Relaxed structures: amorphous Al37Y25Si24B14 oxide

A learned potential made each cell by melting and quenching, and DFT then relaxed it at 0 K.

A cell of the glass, with its volume free (Al14B5O60Si9Y9), relaxed in r2SCAN+rVV10:
97
Lattice="10.5854 0 0 0 10.5854 0 0 0 10.5854" pbc="T T T"
Al 7.104 5.359 0.013
O 8.996 9.125 0.075
O 1.033 4.325 0.467
O 5.607 7.957 0.472
Al 1.607 0.225 0.631
B 4.52 1.096 0.612
Al 4.453 6.604 0.589
Al 2.348 3.019 0.798
O 4.73 10.352 0.856
O 9.732 6.231 1.153
O 3.608 1.756 1.401
O 8.322 1.85 1.431
O 0.815 1.66 1.539
Si 5.691 9.203 1.511
Si 0.249 5.146 1.642
O 7.438 5.85 1.639
B 8.556 6.574 1.804
Al 8.792 9.287 1.772
O 7.119 9.939 1.816
Al 9.865 2.354 2.111
O 4.023 6.102 2.174
O 2.047 10.113 2.168
O 2.793 3.736 2.482
O 9.975 4.072 2.529
O 1.353 5.925 2.537
O 8.498 7.711 2.584
O 9.887 10.135 2.832
Si 2.84 5.321 2.891
O 5.445 3.277 2.967
O 5.222 8.643 2.982
Al 3.943 2.278 3.122
Al 0.985 0.645 3.156
Y 7.059 1.156 3.311
O 4.999 0.829 3.605
O 10.141 1.844 3.822
O 2.527 1.547 3.94
Y 3.45 9.86 3.888
Y 6.824 7.491 4.185
Si 6.05 3.944 4.322
O 6.36 5.496 4.391
O 2.97 5.466 4.507
O 7.403 3.016 4.577
O 7.874 9.856 4.577
Al 9.849 9.939 4.662
O 1.089 10.337 4.724
Y 9.438 3.741 4.904
O 9.151 5.865 5.223
O 10.209 8.329 5.283
O 4.914 3.565 5.438
O 1.044 3.787 5.399
Si 1.998 5.049 5.719
O 3.559 8.983 5.798
B 7.26 9.733 5.845
Y 1.468 1.625 5.889
Si 10.108 6.896 5.975
O 9.748 0.269 6.225
O 1.057 6.274 6.207
O 6.862 8.492 6.236
O 7.075 0.319 6.564
O 3.573 1.889 6.9
Si 4.204 3.378 6.864
O 2.978 4.548 6.978
O 9.425 2.635 7.125
Si 3.69 8.393 7.28
Al 8.577 0.969 7.444
O 4.478 6.991 7.462
O 9.604 7.393 7.467
Y 0.291 9.393 7.523
O 1.452 0.629 7.91
O 2.197 8.275 7.983
O 5.227 3.469 8.092
Y 5.53 0.748 8.196
O 4.597 9.394 8.235
O 10.263 4.886 8.317
O 1.185 2.914 8.372
Si 10.139 3.298 8.437
Y 6.191 7.704 8.566
O 9.245 10.326 8.643
B 1.628 1.626 8.783
O 7.49 1.606 8.759
Al 9.627 6.416 8.927
Y 2.027 5.209 9.114
O 7.087 9.574 9.243
O 7.956 6.317 9.412
O 0.563 6.884 9.602
B 8.408 9.679 9.559
Al 1.835 8.061 9.742
O 9.585 2.81 9.849
Al 5.132 3.674 9.845
O 2.106 1.547 10.055
O 5.417 5.569 10.114
O 1.205 9.579 10.124
O 5.123 1.762 10.187
O 3.415 3.912 10.241
Al 7.971 2.302 10.295
O 3.029 6.935 10.263
O 6.873 3.648 10.441

A cell of the glass, with its volume free (Al14B6O63Si9Y10), relaxed in r2SCAN+rVV10:
102
Lattice="10.6221 0 0 0 10.6221 0 0 0 10.6221" pbc="T T T"
O 2.679 4.864 0.139
B 6.708 2.191 0.154
O 0.422 5.969 0.185
O 5.53 9.145 0.261
O 3.107 8.363 0.364
O 0.781 8.712 0.507
O 1.76 1.209 0.572
O 4.855 6.56 0.728
Al 7.241 9.016 0.67
O 0.059 3.574 0.916
O 8.385 5.115 0.941
Y 9.69 7.295 1.18
Al 1.492 5.174 1.501
O 6.959 2.23 1.645
O 7.391 7.586 1.684
Y 5.149 0.499 1.779
O 9.984 1.021 1.785
Al 0.834 2.215 1.798
O 7.314 10.327 1.763
Al 9.444 4.258 2.047
Si 4.155 6.147 2.106
Al 8.296 1.11 2.231
Y 1.037 10.097 2.243
O 2.276 3.581 2.273
O 4.498 4.545 2.277
O 2.596 6.32 2.428
B 3.625 3.429 2.547
O 3.289 9.965 2.528
O 0.012 5.421 2.698
O 10.096 8.55 2.945
O 4.331 2.368 3.02
Si 6.814 7.166 3.124
O 5.107 7.027 3.185
O 1.27 1.471 3.322
O 8.804 3.192 3.28
Y 6.459 3.824 3.308
O 7.463 5.77 3.517
B 3.934 9.762 3.7
O 5.112 10.424 3.914
O 7.842 0.715 4.014
O 7.069 8.449 4.081
Si 10.341 8.675 4.54
O 1.096 9.592 4.511
O 3.409 8.958 4.732
Si 7.633 9.844 4.663
Y 0.471 5.23 4.84
O 5.184 4.968 4.857
Al 1.469 1.71 5.016
O 9.12 9.501 5.216
O 10.537 7.315 5.346
O 6.566 2.944 5.406
O 1.621 3.413 5.438
Y 4.191 6.863 5.411
B 2.289 9.743 5.38
O 2.755 0.549 5.497
Y 8.801 2.408 5.471
Y 4.995 1.161 5.722
O 0.051 1.221 5.934
O 2.22 6.164 5.958
O 6.652 10.104 5.967
O 9.444 4.439 6.109
Si 5.588 4.189 6.248
O 4.385 3.063 6.587
O 2.004 9.23 6.666
O 6.061 7.588 6.782
Y 2.602 4.335 7.166
O 6.867 4.879 7.155
O 4.56 5.439 7.189
Si 6.032 9.15 7.172
O 4.555 9.77 7.342
Al 10.146 0.387 7.395
O 8.569 1.188 7.372
Al 8.626 5.232 7.44
Y 0.711 7.45 7.463
O 9.032 6.91 7.808
O 9.975 9.312 7.799
O 5.806 1.362 7.911
Al 2.94 9.828 8.019
Al 5.8 6.296 8.131
O 0.88 5.334 8.204
O 7.142 9.508 8.341
Al 7.34 0.795 8.512
Al 8.659 8.465 8.546
O 0.452 0.932 8.76
O 3.055 0.884 8.859
O 4.709 7.496 8.936
Al 4.619 1.963 9.012
O 1.955 8.75 9.023
O 3.886 3.551 9.147
O 9.046 4.475 9.106
O 1.612 3.161 9.444
O 6.948 6.039 9.457
Si 1.639 1.472 9.608
Al 0.185 4.624 9.684
B 2.834 3.901 9.911
O 7.59 1.266 10.134
Si 7.705 4.781 10.117
O 6.734 3.523 10.203
O 8.593 8.535 10.283
B 1.9 8.572 10.392
Si 4.573 7.887 10.472
O 5.249 1.707 10.612

A cell of the glass, with its volume free (Al14B5O60Si9Y9), relaxed in r2SCAN+rVV10:
97
Lattice="10.7882 0 0 0 10.7882 0 0 0 10.7882" pbc="T T T"
O 4.411 8.224 0.149
Al 5.807 9.328 0.081
O 2.817 1.742 0.271
O 9.582 4.153 0.507
Al 1.746 9.619 0.585
O 4.934 10.757 0.584
O 1.651 4.021 0.653
Al 1.725 6.051 0.669
O 8.66 6.322 0.706
O 7.024 8.254 0.774
Al 0.154 3.052 0.868
B 9.733 5.503 0.879
O 1.763 7.888 0.894
O 0.23 10.056 1.305
O 0.102 5.935 1.425
O 3.327 6.072 1.483
O 8.657 0.033 1.665
Y 5.028 4.865 1.796
Al 3.503 7.915 1.772
O 2.721 9.807 2.049
Si 10.166 0.351 2.145
O 10.692 1.859 2.065
B 7.525 0.668 2.185
O 4.736 2.711 2.236
O 7.51 2.012 2.254
Y 4.41 0.237 2.717
O 6.582 10.6 2.679
O 6.524 6.156 2.833
O 4.879 8.52 2.817
Y 7.03 8.406 3.242
Y 0.94 8.643 3.297
O 2.742 7.514 3.525
B 7.525 5.593 3.566
O 10.308 10.535 3.714
Si 4.437 2.907 3.808
O 7.681 4.289 3.752
Al 7.548 2.591 3.914
O 4.053 4.464 4.008
O 8.444 6.565 4.072
O 3.283 1.816 4.173
O 5.833 2.188 4.47
Al 4.22 8.165 4.498
O 0.21 7.014 4.582
O 8.616 1.474 4.706
Y 2.267 5.666 4.875
O 8.114 9.601 4.878
O 3.843 9.947 4.855
Si 9.198 0.017 4.991
Si 9.63 6.413 5.224
O 5.918 8.056 5.18
O 1.583 9.421 5.357
O 9.918 4.859 5.543
B 2.672 10.245 5.469
O 1.614 3.438 5.665
O 3.7 6.907 5.741
Al 2.82 2.193 5.873
Al 5.848 2.018 6.284
O 2.434 0.511 6.392
O 7.224 3.097 6.414
O 6.497 5.741 6.539
O 9.887 10.629 6.454
O 4.302 2.692 6.562
Al 0.292 4.097 6.579
O 9.082 7.26 6.558
Al 5.088 6.755 6.785
Y 6.982 9.066 6.811
O 6.392 0.492 7.071
O 1.183 5.551 7.139
Si 7.088 4.446 7.249
Y 0.861 9.995 7.359
O 5.099 8.346 7.597
O 10.61 3.007 7.898
O 8.571 4.808 7.899
O 1.465 8.027 8.031
Al 8.904 6.51 8.143
O 4.433 5.999 8.298
Si 1.035 6.497 8.453
O 6.41 3.983 8.674
Si 6.253 0.589 8.753
O 4.738 1.103 8.95
B 0.645 2.761 8.97
O 1.971 3.102 8.989
Y 3.541 7.918 9.03
O 10.347 6.461 9.063
O 7.679 7.236 9.143
O 7.466 1.461 9.336
O 6.458 9.847 9.288
Y 8.645 3.121 9.391
Al 5.196 4.96 9.422
O 2.038 6.132 9.682
O 2.442 10.108 9.808
O 10.77 2.235 10.061
Al 3.735 0.536 10.224
O 4.13 4.025 10.444
Si 2.738 3.226 10.474
O 6.159 5.77 10.733
Si 7.368 6.901 10.715

A cell of the glass, with its volume free (Al14B5O60Si9Y9), relaxed in r2SCAN+rVV10:
97
Lattice="10.6022 0 0 0 10.6022 0 0 0 10.6022" pbc="T T T"
O 7.547 0.235 0.145
O 6.048 2.65 0.1
Y 8.358 8.671 0.112
O 2.083 10.055 0.312
Si 8.895 1.069 0.386
Y 8.038 4.129 0.368
Al 3.733 5.621 0.648
O 10.188 0.154 0.673
O 0.076 5.219 0.692
B 2.759 0.558 0.783
O 10.332 8.035 0.773
O 8.393 6.378 1.225
Si 10.009 6.601 1.414
Si 5.325 9.182 1.488
O 8.777 2.154 1.595
O 2.375 6.22 1.598
O 6.754 8.432 1.571
O 5.446 0.177 1.67
Y 4.074 2.865 1.754
O 4.862 5.076 1.856
O 2.461 1.093 1.995
Al 1.143 4.919 2.225
O 7.293 4.287 2.436
O 4.414 8.18 2.356
Y 6.377 6.392 2.514
O 2.373 3.777 2.78
O 0.095 6.319 2.848
O 10.473 3.706 2.855
Al 2.973 7.34 2.873
Y 0.906 10.248 2.883
Si 9.461 2.513 3.043
O 5.841 2.454 3.222
B 6.97 3.22 3.186
O 1.804 8.436 3.546
O 10.209 1.29 3.78
O 8.056 2.677 3.912
O 7.488 10.426 4.012
Al 6.047 0.868 4.131
O 9.729 8.977 4.095
O 3.462 6.299 4.16
O 4.507 0.143 4.258
O 5.985 5.425 4.546
Y 1.448 2.977 4.632
O 7.41 7.699 4.604
Si 8.218 9.126 4.684
O 2.019 0.716 4.874
Y 0.425 7.242 4.88
O 9.087 5.603 5.03
O 0.765 5.06 5.203
Si 4.43 5.489 5.15
B 10.042 4.649 5.293
Si 3.449 0.207 5.447
O 3.782 3.99 5.449
Al 7.431 6.078 5.422
O 9.888 3.312 5.537
Y 8.655 1.429 5.746
O 6.449 1.463 5.771
O 8.377 9.635 6.289
O 3.511 9.468 6.352
O 4.568 6.372 6.489
O 1.987 7.341 6.624
O 3.956 1.274 6.675
Al 3.668 7.779 6.827
Al 3.644 3.029 6.887
O 7.232 5.661 7.014
O 1.898 2.849 7.067
O 10.191 7.726 7.115
Al 5.95 1.644 7.452
O 10.018 1.91 7.69
Al 8.909 8.758 7.742
O 7.712 2.035 7.798
Si 1.026 7.564 7.917
O 5.024 3.165 7.967
Si 0.945 2.305 8.275
B 8.873 2.062 8.445
O 4.197 8.273 8.441
Al 7.638 5.955 8.596
O 1.477 8.911 8.688
Y 3.454 10.393 8.678
O 5.578 0.554 8.776
O 7.87 7.729 8.79
O 1.42 0.88 8.862
O 1.1 6.299 8.874
O 9.569 9.769 9.017
O 9.071 5.103 9.202
O 0.8 3.441 9.364
Al 0.177 5.031 9.516
Al 5.263 3.841 9.593
O 6.532 5.057 9.683
B 4.531 7.989 9.725
O 8.983 2.217 9.811
Al 0.604 10.053 9.789
O 4.493 6.81 10.294
O 3.703 4.107 10.364
O 4.868 9.142 10.467
Al 5.772 0.871 10.552
O 3.772 1.135 10.598

A cell of the glass, with its volume free (Al14B6O63Si9Y10), relaxed in r2SCAN+rVV10:
102
Lattice="10.5469 0 0 0 10.5469 0 0 0 10.5469" pbc="T T T"
Y 8.45 10.404 0.001
O 9.022 5.903 0.149
Si 10.02 7.281 0.1
O 2.245 9.001 0.524
O 9.307 8.59 0.638
O 6.326 9.057 0.587
B 2.303 1.255 0.768
O 9.814 1.467 0.805
O 3.602 1.689 0.757
O 6.567 5.683 1.144
Al 6.53 2.5 1.213
O 7.955 3.529 1.25
O 0.704 6.893 1.17
O 6.866 0.793 1.587
O 0.459 3.609 1.585
Si 1.806 8.003 1.701
Y 4.482 5.262 1.831
Si 6.026 9.952 1.889
O 1.651 1.345 2.015
Si 0.114 2.075 2.057
O 5.212 3.183 2.095
O 3.127 7.168 2.138
Al 7.723 4.954 2.398
O 4.507 10.219 2.421
O 1.352 8.882 2.972
Y 3.852 1.811 3.13
O 9.364 5.072 3.115
O 6.615 9.169 3.169
Y 1.019 5.376 3.285
O 7.747 6.738 3.318
O 9.891 1.937 3.491
O 3.277 4.594 3.604
Y 3.855 8.429 3.828
O 6.941 4.391 3.901
O 10.138 7.151 3.935
O 4.949 6.326 3.986
B 9.002 6.336 3.96
O 8.876 9.556 3.985
B 7.564 8.998 4.151
Al 0.069 8.805 4.262
B 3.967 5.399 4.51
O 2.189 6.921 4.554
Al 6.735 6.017 4.672
O 0.436 0.019 4.786
Al 9.221 0.644 4.77
O 7.706 1.698 4.809
O 2.313 2.095 4.791
Y 8.961 3.65 4.835
O 3.129 10.205 4.957
O 5.013 2.088 5.059
O 0.42 4.604 5.166
Si 1.85 0.635 5.311
O 8.582 5.849 5.322
O 7.09 8.542 5.319
Si 6.407 1.681 5.799
O 3.925 5.233 5.847
Si 2.007 7.341 6.097
O 0.74 8.423 6.187
O 3.552 7.924 6.322
O 8.714 0.06 6.45
O 6.123 0.209 6.442
O 6.286 6.064 6.366
O 10.081 2.221 6.453
Y 3.614 3.147 6.495
O 1.878 0.693 6.939
Al 0.644 4.923 6.864
Al 7.385 9.375 6.947
O 6.627 2.824 6.985
Al 4.825 6.761 6.996
Y 4.123 10.09 7.093
O 1.572 3.455 7.246
O 1.651 6.264 7.206
O 8.702 8.11 7.306
B 0.535 2.581 7.361
Y 8.147 6.093 7.484
O 5.596 8.386 7.644
Al 9.357 1.04 7.745
Al 10.31 8.506 7.789
O 9.808 4.658 7.913
O 4.082 1.689 8.091
O 4.355 5.732 8.332
O 2.32 9.31 8.502
O 10.239 10.149 8.525
Al 1.317 0.343 8.613
O 0.323 1.987 8.588
Al 6.929 2.849 8.704
O 7.312 9.831 8.778
O 8.381 1.894 8.977
O 0.022 7.408 9.146
O 7.393 4.496 9.271
O 6.978 7.018 9.398
Al 6.111 8.63 9.388
B 3.932 6.146 9.53
O 4.449 10.071 9.64
Al 4.422 1.358 9.759
O 4.106 7.596 9.777
Si 3.216 8.963 9.805
O 5.933 2.256 10.041
O 1.823 0.805 10.174
Y 9.681 3.479 10.184
Si 7.388 5.782 10.312
O 3.519 5.351 10.513

A cell of the glass, with its volume free (Al14B5O60Si9Y9), relaxed in r2SCAN+rVV10:
97
Lattice="10.5188 0 0 0 10.5188 0 0 0 10.5188" pbc="T T T"
Y 2.043 3.388 0.393
Al 1.511 7.3 0.468
Si 4.123 9.239 0.463
O 8.212 7.158 0.641
O 2.972 8.193 0.76
O 5.641 8.757 0.862
Y 6.592 0.558 1.021
Al 6.508 7.237 1.024
O 4.763 4.355 1.08
O 3.934 0.14 1.197
O 1.631 5.808 1.441
O 0.259 8.196 1.422
O 0.26 0.603 1.483
O 7.274 2.409 1.899
Al 9.273 7.358 1.977
O 0.55 3.294 2.071
Al 0.672 9.701 2.353
Si 4.983 5.137 2.469
O 6.187 6.253 2.459
O 2.833 2.438 2.578
Al 3.413 0.791 2.754
O 3.772 6.13 2.849
O 7.959 0.135 2.896
O 7.956 8.277 2.915
Y 9.341 2.025 3.028
Si 2.169 5.999 2.967
O 5.227 1.033 3.087
Al 6.181 2.584 3.215
O 9.748 6.272 3.244
B 8.557 9.502 3.165
O 2.224 9.966 3.231
Si 1.547 3.164 3.317
O 5.186 3.998 3.593
O 8.914 4.02 3.62
O 9.909 9.417 3.582
O 1.755 7.388 3.718
O 1.876 4.682 3.891
B 9.353 5.176 4.016
O 4.674 8.919 3.965
Al 2.943 8.651 4.257
O 0.878 2.364 4.521
Al 5.225 10.503 4.537
Y 6.257 7.386 4.599
O 6.765 2.438 4.803
O 3.696 0.727 5.044
Y 10.367 7.724 5.153
O 9.163 1.175 5.307
O 6.975 5.395 5.362
O 9.555 5.483 5.414
O 4.452 6.08 5.589
O 8.176 7.601 5.686
O 6.449 10.423 5.713
Al 7.489 1.343 5.975
Y 5.429 3.975 5.955
O 2.793 8.196 5.97
B 3.575 1.396 6.245
Si 8.18 6.038 6.234
O 3.368 2.736 6.325
O 0.056 9.537 6.496
Si 9.779 0.427 6.649
Y 1.071 3.243 6.562
Si 4.015 7.282 6.59
O 5.359 8.184 6.728
O 6.632 2.364 7.17
O 0.013 7.135 7.191
O 8.322 0.314 7.427
O 3.784 0.61 7.39
O 0.243 1.428 7.481
O 10.05 4.25 7.646
O 1.871 5.07 7.764
O 7.793 5.889 7.763
Y 6.254 9.813 7.892
O 3.682 6.653 8.058
Al 0.619 8.544 8.108
Al 0.258 5.822 8.31
B 2.878 5.633 8.489
O 1.73 9.827 8.676
Si 3.042 0.238 8.801
Si 6.536 2.575 8.778
O 5.451 3.801 8.764
O 7.664 8.399 8.994
Al 9.395 3.866 9.23
O 9.91 9.186 9.204
O 1.186 7.126 9.302
O 6.032 1.18 9.44
O 7.926 3.02 9.442
Al 7.943 6.579 9.39
O 4.208 9.697 9.384
O 9.502 5.606 9.649
B 8.598 9.275 9.559
O 2.508 1.492 9.683
O 3.234 5.059 9.691
Y 0.127 0.767 9.813
O 0.191 2.971 9.957
Al 5.006 4.957 9.965
O 6.198 6.238 10.079
O 8.293 10.29 10.408
